Relaxed surfaces of AlZnMn2 (P4/mmm)

Miller indices refer to the conventional cell with roughly a = 2.8 Å, c = 7.2 Å. A slab's termination, or an adsorbate's site, needn't be the most stable one. Unless it was free, the lattice is the bulk crystal's, which may come from another functional.

A (102) slab (8 Al, 16 Mn and 8 Zn atoms), relaxed in RPBE:
32
Lattice="2.7881 0 0 0 18.206 0 0 0 20.9291" pbc="T T F"
Zn 0 2.831 7.063
Al 0 7.413 7.066
Zn 0 11.934 7.063
Al 0 16.516 7.066
Mn 1.394 0.553 7.161
Mn 1.394 5.129 7.153
Mn 1.394 9.656 7.161
Mn 1.394 14.232 7.153
Mn 1.394 7.94 9.349
Mn 1.394 17.042 9.349
Zn 0 1.145 9.378
Mn 1.394 3.443 9.373
Al 0 5.709 9.362
Zn 0 10.248 9.378
Mn 1.394 12.546 9.373
Al 0 14.812 9.362
Mn 1.394 1.727 11.58
Al 0 3.958 11.567
Mn 1.394 6.224 11.556
Zn 0 8.522 11.551
Mn 1.394 10.83 11.58
Al 0 13.061 11.567
Mn 1.394 15.327 11.556
Zn 0 17.625 11.551
Mn 1.394 0.011 13.768
Mn 1.394 4.537 13.776
Mn 1.394 9.114 13.768
Mn 1.394 13.64 13.776
Al 0 2.254 13.863
Zn 0 6.836 13.866
Al 0 11.356 13.863
Zn 0 15.939 13.866

A (102) slab with H added as an adsorbate (24 Al, 1 H, 48 Mn and 24 Zn atoms, net moment 0.4 μB), relaxed in RPBE with the first 48 atoms held:
97
Lattice="8.3643 0 0 0 18.206 0 0 0 20.9291" pbc="T T F"
Zn 0 2.831 5.813
Zn 2.788 2.831 5.813
Zn 5.576 2.831 5.813
Al 0 7.413 5.816
Al 2.788 7.413 5.816
Al 5.576 7.413 5.816
Zn 0 11.934 5.813
Zn 2.788 11.934 5.813
Zn 5.576 11.934 5.813
Al 0 16.516 5.816
Al 2.788 16.516 5.816
Al 5.576 16.516 5.816
Mn 1.394 0.553 5.911
Mn 4.182 0.553 5.911
Mn 6.97 0.553 5.911
Mn 1.394 5.129 5.903
Mn 4.182 5.129 5.903
Mn 6.97 5.129 5.903
Mn 1.394 9.656 5.911
Mn 4.182 9.656 5.911
Mn 6.97 9.656 5.911
Mn 1.394 14.232 5.903
Mn 4.182 14.232 5.903
Mn 6.97 14.232 5.903
Zn 0 1.145 8.128
Zn 2.788 1.145 8.128
Zn 5.576 1.145 8.128
Mn 1.394 3.443 8.123
Mn 4.182 3.443 8.123
Mn 6.97 3.443 8.123
Al 0 5.709 8.112
Al 2.788 5.709 8.112
Al 5.576 5.709 8.112
Mn 1.394 7.94 8.099
Mn 4.182 7.94 8.099
Mn 6.97 7.94 8.099
Zn 0 10.248 8.128
Zn 2.788 10.248 8.128
Zn 5.576 10.248 8.128
Mn 1.394 12.546 8.123
Mn 4.182 12.546 8.123
Mn 6.97 12.546 8.123
Al 0 14.812 8.112
Al 2.788 14.812 8.112
Al 5.576 14.812 8.112
Mn 1.394 17.042 8.099
Mn 4.182 17.042 8.099
Mn 6.97 17.042 8.099
Mn 1.392 1.726 10.335
Mn 4.182 1.732 10.333
Mn 6.972 1.726 10.335
Al 0 3.963 10.314
Al 2.786 3.959 10.318
Al 5.578 3.959 10.318
Mn 1.395 6.229 10.306
Mn 4.182 6.225 10.308
Mn 6.969 6.229 10.306
Zn 0 8.526 10.299
Zn 2.788 8.524 10.3
Zn 5.576 8.524 10.3
Mn 1.395 10.836 10.332
Mn 4.182 10.829 10.326
Mn 6.969 10.836 10.332
Al 0 13.065 10.319
Al 2.789 13.065 10.321
Al 5.575 13.065 10.321
Mn 1.394 15.34 10.322
Mn 4.182 15.324 10.293
Mn 6.97 15.34 10.322
Zn 0 17.629 10.281
Zn 2.787 17.63 10.304
Zn 5.577 17.63 10.304
Mn 1.372 0.018 12.494
Mn 4.182 0.004 12.522
Mn 6.992 0.018 12.494
Mn 1.395 4.537 12.523
Mn 4.182 4.526 12.525
Mn 6.969 4.537 12.523
Mn 1.394 9.108 12.519
Mn 4.182 9.113 12.517
Mn 6.969 9.108 12.519
Mn 1.396 13.636 12.534
Mn 4.182 13.648 12.535
Mn 6.968 13.636 12.535
Al 2.782 2.242 12.618
Al 5.582 2.242 12.618
Al 0 2.268 12.599
Zn 0 6.836 12.615
Zn 2.791 6.836 12.618
Zn 5.573 6.836 12.618
Al 0 11.351 12.611
Al 2.788 11.355 12.613
Al 5.576 11.355 12.613
Zn 0 15.915 12.61
Zn 2.796 15.953 12.6
Zn 5.568 15.953 12.6
H 0 17.657 13.501

A (102) slab with N added as an adsorbate (24 Al, 48 Mn, 1 N and 24 Zn atoms, net moment 2 μB), relaxed in RPBE with the first 48 atoms held:
97
Lattice="8.3643 0 0 0 18.206 0 0 0 20.9291" pbc="T T F"
Zn 0 2.831 5.813
Zn 2.788 2.831 5.813
Zn 5.576 2.831 5.813
Al 0 7.413 5.816
Al 2.788 7.413 5.816
Al 5.576 7.413 5.816
Zn 0 11.934 5.813
Zn 2.788 11.934 5.813
Zn 5.576 11.934 5.813
Al 0 16.516 5.816
Al 2.788 16.516 5.816
Al 5.576 16.516 5.816
Mn 1.394 0.553 5.911
Mn 4.182 0.553 5.911
Mn 6.97 0.553 5.911
Mn 1.394 5.129 5.903
Mn 4.182 5.129 5.903
Mn 6.97 5.129 5.903
Mn 1.394 9.656 5.911
Mn 4.182 9.656 5.911
Mn 6.97 9.656 5.911
Mn 1.394 14.232 5.903
Mn 4.182 14.232 5.903
Mn 6.97 14.232 5.903
Zn 0 1.145 8.128
Zn 2.788 1.145 8.128
Zn 5.576 1.145 8.128
Mn 1.394 3.443 8.123
Mn 4.182 3.443 8.123
Mn 6.97 3.443 8.123
Al 0 5.709 8.112
Al 2.788 5.709 8.112
Al 5.576 5.709 8.112
Mn 1.394 7.94 8.099
Mn 4.182 7.94 8.099
Mn 6.97 7.94 8.099
Zn 0 10.248 8.128
Zn 2.788 10.248 8.128
Zn 5.576 10.248 8.128
Mn 1.394 12.546 8.123
Mn 4.182 12.546 8.123
Mn 6.97 12.546 8.123
Al 0 14.812 8.112
Al 2.788 14.812 8.112
Al 5.576 14.812 8.112
Mn 1.394 17.042 8.099
Mn 4.182 17.042 8.099
Mn 6.97 17.042 8.099
Mn 4.182 1.732 10.33
Al 0 3.958 10.311
Al 2.786 3.963 10.309
Al 5.579 3.963 10.309
Mn 1.393 6.228 10.306
Mn 4.182 6.228 10.309
Mn 6.971 6.228 10.306
Zn 0 8.527 10.299
Zn 2.786 8.526 10.299
Zn 5.578 8.526 10.299
Mn 1.395 10.84 10.334
Mn 4.182 10.829 10.323
Mn 6.969 10.84 10.334
Al 0 13.069 10.32
Al 2.791 13.064 10.319
Al 5.573 13.064 10.319
Mn 1.402 15.334 10.306
Mn 4.182 15.329 10.302
Mn 6.962 15.334 10.306
Zn 0 17.631 10.299
Zn 2.794 17.628 10.29
Zn 5.57 17.628 10.29
Mn 1.389 1.72 10.368
Mn 6.975 1.72 10.368
Mn 4.182 0.015 12.526
Mn 1.401 0.072 12.485
Mn 6.963 0.072 12.485
Mn 1.39 4.537 12.504
Mn 6.974 4.537 12.504
Mn 4.182 4.552 12.524
Mn 1.394 9.115 12.521
Mn 4.182 9.119 12.51
Mn 6.971 9.115 12.521
Mn 1.402 13.636 12.532
Mn 6.963 13.636 12.532
Mn 4.182 13.679 12.537
Zn 0 15.91 12.542
Al 2.8 2.272 12.599
Al 5.564 2.272 12.599
Zn 0 6.834 12.611
Zn 2.783 6.841 12.614
Zn 5.581 6.841 12.614
Al 0 11.362 12.613
Al 2.794 11.364 12.61
Al 5.571 11.364 12.61
Zn 2.769 15.99 12.589
Zn 5.596 15.99 12.589
Al 0 2.32 12.708
N 0 0.508 13.508

A (102) slab with N added as an adsorbate (24 Al, 48 Mn, 1 N and 24 Zn atoms, net moment 1 μB), relaxed in RPBE with the first 48 atoms held:
97
Lattice="8.3643 0 0 0 18.206 0 0 0 20.9291" pbc="T T F"
Zn 0 2.831 5.813
Zn 2.788 2.831 5.813
Zn 5.576 2.831 5.813
Al 0 7.413 5.816
Al 2.788 7.413 5.816
Al 5.576 7.413 5.816
Zn 0 11.934 5.813
Zn 2.788 11.934 5.813
Zn 5.576 11.934 5.813
Al 0 16.516 5.816
Al 2.788 16.516 5.816
Al 5.576 16.516 5.816
Mn 1.394 0.553 5.911
Mn 4.182 0.553 5.911
Mn 6.97 0.553 5.911
Mn 1.394 5.129 5.903
Mn 4.182 5.129 5.903
Mn 6.97 5.129 5.903
Mn 1.394 9.656 5.911
Mn 4.182 9.656 5.911
Mn 6.97 9.656 5.911
Mn 1.394 14.232 5.903
Mn 4.182 14.232 5.903
Mn 6.97 14.232 5.903
Zn 0 1.145 8.128
Zn 2.788 1.145 8.128
Zn 5.576 1.145 8.128
Mn 1.394 3.443 8.123
Mn 4.182 3.443 8.123
Mn 6.97 3.443 8.123
Al 0 5.709 8.112
Al 2.788 5.709 8.112
Al 5.576 5.709 8.112
Mn 1.394 7.94 8.099
Mn 4.182 7.94 8.099
Mn 6.97 7.94 8.099
Zn 0 10.248 8.128
Zn 2.788 10.248 8.128
Zn 5.576 10.248 8.128
Mn 1.394 12.546 8.123
Mn 4.182 12.546 8.123
Mn 6.97 12.546 8.123
Al 0 14.812 8.112
Al 2.788 14.812 8.112
Al 5.576 14.812 8.112
Mn 1.394 17.042 8.099
Mn 4.182 17.042 8.099
Mn 6.97 17.042 8.099
Mn 1.382 1.742 10.348
Mn 4.182 1.728 10.301
Mn 6.982 1.742 10.348
Al 0 3.969 10.295
Al 2.791 3.964 10.316
Al 5.573 3.964 10.316
Mn 1.396 6.225 10.317
Mn 4.182 6.236 10.314
Mn 6.969 6.225 10.317
Zn 0 8.54 10.289
Zn 2.786 8.532 10.302
Zn 5.578 8.532 10.302
Mn 1.395 10.842 10.331
Mn 4.182 10.839 10.333
Mn 6.97 10.842 10.331
Al 0 13.073 10.316
Al 2.787 13.071 10.317
Al 5.577 13.071 10.317
Mn 1.395 15.34 10.305
Mn 4.182 15.335 10.302
Mn 6.969 15.34 10.305
Zn 0 17.632 10.302
Zn 2.79 17.637 10.298
Zn 5.575 17.637 10.298
Mn 1.41 0.003 12.509
Mn 4.182 -0.001 12.524
Mn 6.954 0.003 12.509
Mn 1.401 4.583 12.537
Mn 4.182 4.554 12.527
Mn 6.964 4.583 12.537
Mn 1.397 9.143 12.519
Mn 4.182 9.125 12.526
Mn 6.967 9.143 12.519
Mn 4.182 13.646 12.524
Mn 1.393 13.652 12.522
Mn 6.971 13.652 12.522
Al 2.819 2.248 12.562
Al 5.545 2.248 12.562
Zn 2.785 6.847 12.621
Zn 5.579 6.847 12.621
Zn 0 6.901 12.568
Al 0 11.379 12.612
Al 2.789 11.375 12.618
Al 5.576 11.375 12.618
Zn 0 15.949 12.616
Zn 2.789 15.942 12.613
Zn 5.575 15.942 12.613
Al 0 2.152 12.657
N 0 3.886 13.461

A (102) slab (24 Al, 48 Mn and 24 Zn atoms), relaxed in RPBE with the first 48 atoms held:
96
Lattice="8.3643 0 0 0 18.206 0 0 0 20.9291" pbc="T T F"
Zn 0 2.831 5.813
Zn 2.788 2.831 5.813
Zn 5.576 2.831 5.813
Al 0 7.413 5.816
Al 2.788 7.413 5.816
Al 5.576 7.413 5.816
Zn 0 11.934 5.813
Zn 2.788 11.934 5.813
Zn 5.576 11.934 5.813
Al 0 16.516 5.816
Al 2.788 16.516 5.816
Al 5.576 16.516 5.816
Mn 1.394 0.553 5.911
Mn 4.182 0.553 5.911
Mn 6.97 0.553 5.911
Mn 1.394 5.129 5.903
Mn 4.182 5.129 5.903
Mn 6.97 5.129 5.903
Mn 1.394 9.656 5.911
Mn 4.182 9.656 5.911
Mn 6.97 9.656 5.911
Mn 1.394 14.232 5.903
Mn 4.182 14.232 5.903
Mn 6.97 14.232 5.903
Zn 0 1.145 8.128
Zn 2.788 1.145 8.128
Zn 5.576 1.145 8.128
Mn 1.394 3.443 8.123
Mn 4.182 3.443 8.123
Mn 6.97 3.443 8.123
Al 0 5.709 8.112
Al 2.788 5.709 8.112
Al 5.576 5.709 8.112
Mn 1.394 7.94 8.099
Mn 4.182 7.94 8.099
Mn 6.97 7.94 8.099
Zn 0 10.248 8.128
Zn 2.788 10.248 8.128
Zn 5.576 10.248 8.128
Mn 1.394 12.546 8.123
Mn 4.182 12.546 8.123
Mn 6.97 12.546 8.123
Al 0 14.812 8.112
Al 2.788 14.812 8.112
Al 5.576 14.812 8.112
Mn 1.394 17.042 8.099
Mn 4.182 17.042 8.099
Mn 6.97 17.042 8.099
Mn 1.394 1.727 10.33
Mn 4.182 1.728 10.33
Mn 6.97 1.727 10.33
Al 0 3.959 10.317
Al 2.788 3.959 10.317
Al 5.576 3.959 10.317
Mn 1.394 6.227 10.307
Mn 4.182 6.227 10.307
Mn 6.97 6.227 10.307
Zn 0 8.524 10.301
Zn 2.788 8.524 10.301
Zn 5.576 8.524 10.301
Mn 1.394 10.832 10.33
Mn 4.182 10.832 10.331
Mn 6.97 10.832 10.33
Al 0 13.062 10.317
Al 2.788 13.062 10.317
Al 5.576 13.062 10.317
Mn 1.394 15.329 10.308
Mn 4.182 15.33 10.307
Mn 6.97 15.329 10.308
Zn 0 17.625 10.301
Zn 2.788 17.627 10.299
Zn 5.576 17.627 10.299
Mn 1.394 0.012 12.517
Mn 4.182 0.01 12.516
Mn 6.971 0.012 12.517
Mn 1.394 4.538 12.525
Mn 4.182 4.538 12.525
Mn 6.971 4.538 12.525
Mn 1.394 9.114 12.518
Mn 4.182 9.114 12.519
Mn 6.97 9.114 12.518
Mn 1.394 13.641 12.525
Mn 4.182 13.641 12.525
Mn 6.97 13.641 12.525
Al 0 2.257 12.618
Al 2.789 2.257 12.615
Al 5.576 2.257 12.615
Zn 0 6.839 12.617
Zn 2.788 6.838 12.615
Zn 5.577 6.838 12.615
Al 0 11.36 12.615
Al 2.788 11.36 12.615
Al 5.576 11.36 12.615
Zn 0 15.943 12.629
Zn 2.788 15.942 12.613
Zn 5.576 15.942 12.613
